Relaxed surfaces of GaAl3N4 (Pmn21)

Miller indices refer to the conventional cell with roughly a = 6.3 Å, b = 5.4 Å, c = 5.0 Å. A slab's termination, or an adsorbate's site, needn't be the most stable one. Unless it was free, the lattice is the bulk crystal's, which may come from another functional.

A (010) slab (12 Al, 4 Ga and 16 N atoms), relaxed in r2SCAN:
32
Lattice="5.0391 0 0 0 6.2476 0 0 0 22.9739" pbc="T T F"
N 0.582 3.124 7.029
N 0.65 0 7.058
Ga 2.378 3.124 7.236
Al 2.398 0 7.25
Al 0.034 1.553 7.799
Al 0.034 4.695 7.799
N 3.177 1.531 7.893
N 3.177 4.716 7.893
N 0.631 1.595 9.666
Al 2.517 1.562 9.725
N 0.631 4.653 9.666
Al 2.517 4.685 9.725
N 3.154 3.124 10.539
Ga 0.016 0 10.565
N 3.084 0 10.596
Al 0.014 3.124 10.552
N 0.634 0 12.435
Al 2.534 0 12.422
N 0.565 3.124 12.378
Ga 2.536 3.124 12.409
Al 5.037 1.561 13.249
Al 5.037 4.686 13.249
N 3.15 1.529 13.308
N 3.15 4.718 13.308
N 0.657 1.593 15.081
N 0.657 4.655 15.081
Al 2.554 1.571 15.175
Al 2.554 4.676 15.175
Ga 4.897 0 15.738
Al 4.917 3.124 15.724
N 3.102 0 15.945
N 3.17 3.124 15.916

A (100) slab (12 Al, 4 Ga and 16 N atoms), relaxed in r2SCAN with the first 16 atoms held:
32
Lattice="5.0391 0 0 0 5.4102 0 0 0 24.9083" pbc="T T F"
Al 0 1.807 10.13
N 3.143 1.822 10.094
Al 2.52 3.604 10.128
N 0.623 3.588 10.164
N 0.553 0.893 11.691
Ga 2.517 0.899 11.691
N 3.142 4.462 11.691
Al 5.039 4.498 11.691
N 0.623 3.588 13.218
Al 0 1.807 13.252
N 3.143 1.822 13.288
Al 2.52 3.604 13.253
N 0.622 0.948 14.815
Al 2.519 0.912 14.815
N 3.072 4.517 14.815
Ga 5.037 4.512 14.815
N 3.178 1.828 7.042
N 0.661 3.597 6.971
Al 4.945 1.985 7.196
Al 2.423 3.446 7.195
Al 2.535 0.909 8.515
Ga 0.011 4.526 8.517
N 0.635 0.948 8.552
N 3.087 4.523 8.555
Al 0.013 1.813 16.421
N 3.16 1.824 16.354
N 0.639 3.58 16.431
Al 2.533 3.591 16.419
Ga 2.42 0.73 17.753
Al 4.945 4.651 17.753
N 0.602 0.886 17.913
N 3.181 4.465 17.919

A (110) slab (18 Al, 6 Ga and 24 N atoms), relaxed in r2SCAN:
48
Lattice="5.0391 0 0 0 8.2645 0 0 0 25.5231" pbc="T T F"
N 3.12 7.644 6.99
Ga 4.929 7.512 7.177
N 0.663 5.846 7.341
Al 2.426 6.069 7.486
N 3.175 2.35 8.053
Al 2.553 0.64 8.231
Al 4.931 2.282 8.24
N 0.651 0.611 8.321
Al 0.009 5.27 8.973
N 3.157 5.259 8.983
N 0.646 3.542 9.333
Al 2.538 3.511 9.311
N 3.145 0.032 10.002
Al 0.002 8.237 10.047
N 0.557 6.465 10.369
Ga 2.526 6.494 10.384
N 3.076 2.965 11.075
Ga 5.034 2.957 11.099
N 0.629 1.136 11.39
Al 2.53 1.178 11.365
Al 0.005 5.9 12.084
N 3.149 5.887 12.123
Al 2.525 4.139 12.435
N 0.628 4.162 12.475
N 3.148 0.56 13.048
Al 0.005 0.583 13.088
N 0.63 7.099 13.4
Al 2.525 7.086 13.439
N 3.148 3.586 14.133
Al 0.011 3.544 14.159
N 0.556 1.757 14.448
Ga 2.514 1.765 14.424
Ga 0.007 6.493 15.139
N 3.076 6.521 15.154
N 0.626 4.69 15.521
Al 2.522 4.749 15.476
Al 0.019 1.211 16.212
N 3.165 1.18 16.19
N 0.638 7.727 16.54
Al 2.528 7.716 16.55
N 3.171 4.111 17.202
Al 2.412 2.44 17.283
Al 0.034 4.082 17.292
N 0.655 2.372 17.47
Al 4.946 6.917 18.037
N 3.183 7.14 18.182
Ga 2.409 5.474 18.346
N 0.6 5.342 18.533

A (120) slab (30 Al, 10 Ga and 40 N atoms), relaxed in r2SCAN:
80
Lattice="5.0391 0 0 0 13.6162 0 0 0 25.9194" pbc="T T F"
N 0.661 11.848 6.983
Al 2.421 11.991 7.159
N 3.184 13.607 7.197
Al 4.951 13.431 7.346
N 0.66 3.57 7.591
Al 2.424 3.734 7.794
N 3.123 5.386 7.837
Ga 4.942 5.212 7.976
N 0.587 8.948 8.243
Al 0.032 10.696 8.292
Ga 2.394 9.04 8.434
N 3.168 10.772 8.354
Al 2.534 0.746 8.754
N 0.638 0.758 8.768
Al 0.011 2.511 8.966
N 3.155 2.503 8.974
Al 2.534 6.117 9.431
N 0.642 6.118 9.503
Al 0.017 7.891 9.626
N 3.167 7.865 9.704
N 0.624 11.429 10.022
Al 2.522 11.488 10.057
Ga 0.006 13.255 10.268
N 3.076 13.28 10.254
N 0.554 3.22 10.671
Ga 2.52 3.237 10.697
Al 0.007 5.017 10.922
N 3.148 5.072 10.912
N 0.63 8.61 11.293
Al 2.522 8.594 11.342
N 3.148 10.374 11.443
Al 0.011 10.383 11.464
Al 2.524 0.369 11.915
N 0.629 0.381 11.954
Al 0.005 2.154 12.127
N 3.148 2.13 12.163
N 0.631 5.691 12.566
Al 2.526 5.735 12.56
Ga 0.005 7.524 12.772
N 3.08 7.528 12.79
N 0.56 11.104 13.13
Ga 2.525 11.108 13.148
Al 0.006 12.897 13.359
N 3.15 12.942 13.354
N 0.628 2.886 13.757
Al 2.525 2.863 13.793
Al 0.005 4.647 14.005
N 3.148 4.635 13.966
Al 2.531 8.249 14.455
N 0.628 8.258 14.476
Al 0.003 10.039 14.578
N 3.149 10.022 14.626
Al 2.527 -0.001 14.997
N 0.628 13.56 15.007
Ga 0.001 1.78 15.222
N 3.073 1.796 15.248
N 0.556 5.353 15.665
Ga 2.526 5.377 15.652
Al 0.002 7.145 15.863
N 3.144 7.204 15.898
N 0.647 10.767 16.216
Al 2.536 10.742 16.293
N 3.162 12.514 16.416
Al 0.014 12.515 16.488
N 0.636 2.513 16.946
Al 2.53 2.505 16.953
Al 0.014 4.27 17.165
N 3.158 4.258 17.151
Ga 4.914 9.593 17.486
N 0.648 7.861 17.565
Al 2.551 7.936 17.627
N 3.107 9.684 17.676
Ga 2.423 13.42 17.943
Al 4.944 1.282 18.125
N 0.603 13.246 18.082
N 3.18 1.446 18.329
Al 2.431 5.201 18.573
N 0.665 5.026 18.722
Al 4.94 6.642 18.761
N 3.18 6.785 18.937
